Relaxed structures: P63/mmc Be(0001) on I41/amd YSi2(001)

14 cells of Be(0001) on 4 of YSi2(001), with [1-100] along [010]; the film is strained by +0.9% and −0.1% in the plane and +0.1% along its normal. The learned potential PET-MAD placed the film on the substrate, for up to three pairs of terminations. DFT then relaxed up to 6 Å on each side of the interface, with the rest of the substrate held and the rest of the film rigid, and the same atoms of each slab alone.

The interface (Be84Si32Y16), relaxed in r2SCAN+rVV10:
132
Lattice="3.9527 0 0 0 15.8109 0 0 0 38.4" pbc="T T F"
Si 1.979 3.947 7.366
Si 1.979 7.899 7.366
Si 1.979 11.852 7.366
Si 1.979 15.805 7.366
Y 0.004 1.974 8.462
Y 0.004 5.926 8.462
Y 0.004 9.879 8.462
Y 0.004 13.832 8.462
Si 1.98 3.949 9.654
Si 1.98 7.902 9.654
Si 1.98 11.854 9.654
Si 1.98 15.807 9.654
Si 1.98 1.973 10.903
Si 1.98 5.926 10.903
Si 1.98 9.879 10.903
Si 1.98 13.831 10.903
Y 0 -0.001 12.094
Y 0 3.952 12.094
Y 0 7.904 12.094
Y 0 11.857 12.094
Si 1.976 1.976 13.212
Si 1.976 5.929 13.212
Si 1.976 9.882 13.212
Si 1.976 13.835 13.212
Si 0 1.976 14.464
Si 0 5.929 14.464
Si 0 9.882 14.464
Si 0 13.835 14.464
Y 1.979 3.954 15.637
Y 1.972 7.906 15.644
Y 1.971 11.86 15.648
Y 1.978 15.808 15.636
Si 0.012 1.971 16.842
Si 3.952 5.937 16.847
Si 3.938 9.883 16.859
Si 3.949 13.83 16.851
Si 0.004 3.952 18.053
Si 3.943 7.915 18.069
Si 3.941 11.852 18.071
Si 0.004 15.807 18.063
Y 1.998 1.977 19.231
Y 1.982 5.911 19.232
Y 1.976 13.858 19.262
Y 1.938 9.875 19.373
Si 0.094 0.051 20.346
Si 0.153 3.926 20.33
Si 3.837 7.822 20.351
Si 3.82 11.917 20.353
Be 3.095 1.909 22.081
Be 1.06 5.298 22.111
Be 3.047 6.436 22.105
Be 1.135 7.564 22.147
Be 1.131 12.09 22.148
Be 3.033 13.228 22.123
Be 1.04 14.364 22.122
Be 1.142 0.821 22.17
Be 1.137 3.014 22.155
Be 2.997 4.21 22.186
Be 2.998 8.765 22.191
Be 1.037 9.826 22.199
Be 3.003 10.902 22.182
Be 2.988 15.421 22.204
Be 3.723 0.794 23.944
Be 3.728 3.039 23.934
Be 1.726 4.178 23.931
Be 3.725 5.328 23.928
Be 1.742 6.428 23.949
Be 3.704 7.571 23.948
Be 3.721 14.324 23.938
Be 1.722 15.473 23.943
Be 1.762 1.921 23.974
Be 1.72 8.697 23.964
Be 3.71 9.83 23.954
Be 1.722 10.956 23.966
Be 3.701 12.083 23.952
Be 1.737 13.225 23.954
Be 1.075 0.794 25.737
Be 3.055 1.921 25.737
Be 1.075 3.05 25.736
Be 3.045 4.181 25.727
Be 1.069 5.308 25.737
Be 3.044 6.436 25.735
Be 1.069 7.562 25.731
Be 3.04 8.698 25.739
Be 3.039 10.954 25.741
Be 1.068 12.088 25.733
Be 3.041 13.216 25.738
Be 1.066 14.344 25.742
Be 3.043 15.47 25.733
Be 1.062 9.826 25.754
Be 3.711 0.791 27.532
Be 1.734 1.921 27.532
Be 3.711 3.05 27.532
Be 1.734 4.179 27.532
Be 3.711 5.309 27.532
Be 1.734 6.438 27.532
Be 3.711 7.567 27.532
Be 1.734 8.697 27.532
Be 3.711 9.826 27.532
Be 1.734 10.956 27.532
Be 3.711 12.085 27.532
Be 1.734 13.214 27.532
Be 3.711 14.344 27.532
Be 1.734 15.473 27.532
Be 1.067 0.791 29.318
Be 3.043 1.92 29.318
Be 1.067 3.049 29.318
Be 3.043 4.179 29.318
Be 1.067 5.308 29.318
Be 3.043 6.437 29.318
Be 1.067 7.567 29.318
Be 3.043 8.696 29.318
Be 1.067 9.825 29.318
Be 3.043 10.955 29.318
Be 1.067 12.084 29.318
Be 3.043 13.214 29.318
Be 1.067 14.343 29.318
Be 3.043 15.472 29.318
Be 3.71 0.788 31.145
Be 1.733 1.917 31.145
Be 3.71 3.047 31.145
Be 1.733 4.176 31.145
Be 3.71 5.305 31.145
Be 1.733 6.435 31.145
Be 3.71 7.564 31.145
Be 1.733 8.694 31.145
Be 3.71 9.823 31.145
Be 1.733 10.952 31.145
Be 3.71 12.082 31.145
Be 1.733 13.211 31.145
Be 3.71 14.34 31.145
Be 1.733 15.47 31.145

The strained slab of P63/mmc Be(0001) alone (Be84), relaxed in r2SCAN+rVV10:
84
Lattice="3.9527 0 0 0 15.8109 0 0 0 22.4" pbc="T T F"
Be 1.072 0.794 6.665
Be 3.049 1.923 6.665
Be 1.072 3.053 6.665
Be 3.049 4.182 6.665
Be 1.073 5.312 6.665
Be 3.049 6.441 6.664
Be 1.073 7.57 6.664
Be 3.049 8.699 6.664
Be 1.073 9.829 6.664
Be 3.049 10.958 6.664
Be 1.072 12.087 6.664
Be 3.049 13.216 6.664
Be 1.072 14.346 6.665
Be 3.049 15.475 6.665
Be 3.716 0.792 8.494
Be 1.74 1.922 8.494
Be 3.716 3.051 8.495
Be 1.74 4.18 8.494
Be 3.716 5.31 8.494
Be 1.74 6.439 8.494
Be 3.716 7.568 8.494
Be 1.74 8.698 8.494
Be 3.716 9.827 8.494
Be 1.74 10.956 8.494
Be 3.716 12.085 8.494
Be 1.74 13.215 8.494
Be 3.716 14.344 8.494
Be 1.74 15.473 8.494
Be 1.064 0.791 10.294
Be 3.04 1.92 10.294
Be 1.064 3.05 10.294
Be 3.04 4.179 10.294
Be 1.064 5.309 10.294
Be 3.04 6.438 10.294
Be 1.064 7.567 10.294
Be 3.041 8.697 10.294
Be 1.064 9.826 10.294
Be 3.04 10.955 10.294
Be 1.064 12.084 10.294
Be 3.04 13.214 10.294
Be 1.064 14.343 10.294
Be 3.04 15.472 10.294
Be 3.71 0.79 12.09
Be 1.733 1.919 12.09
Be 3.71 3.048 12.09
Be 1.733 4.178 12.09
Be 3.71 5.307 12.09
Be 1.733 6.436 12.09
Be 3.71 7.566 12.09
Be 1.733 8.695 12.09
Be 3.71 9.825 12.09
Be 1.733 10.954 12.09
Be 3.71 12.083 12.09
Be 1.733 13.213 12.09
Be 3.71 14.342 12.09
Be 1.733 15.471 12.09
Be 1.066 0.789 13.876
Be 3.042 1.918 13.876
Be 1.066 3.048 13.876
Be 3.042 4.177 13.876
Be 1.066 5.306 13.876
Be 3.042 6.436 13.876
Be 1.066 7.565 13.876
Be 3.042 8.694 13.876
Be 1.066 9.824 13.876
Be 3.042 10.953 13.876
Be 1.066 12.083 13.876
Be 3.042 13.212 13.876
Be 1.066 14.341 13.876
Be 3.042 15.471 13.876
Be 3.709 0.786 15.703
Be 1.732 1.916 15.703
Be 3.709 3.045 15.703
Be 1.732 4.175 15.703
Be 3.709 5.304 15.703
Be 1.732 6.433 15.703
Be 3.709 7.562 15.703
Be 1.732 8.692 15.703
Be 3.709 9.821 15.703
Be 1.732 10.951 15.703
Be 3.709 12.08 15.703
Be 1.732 13.209 15.703
Be 3.709 14.339 15.703
Be 1.732 15.468 15.703
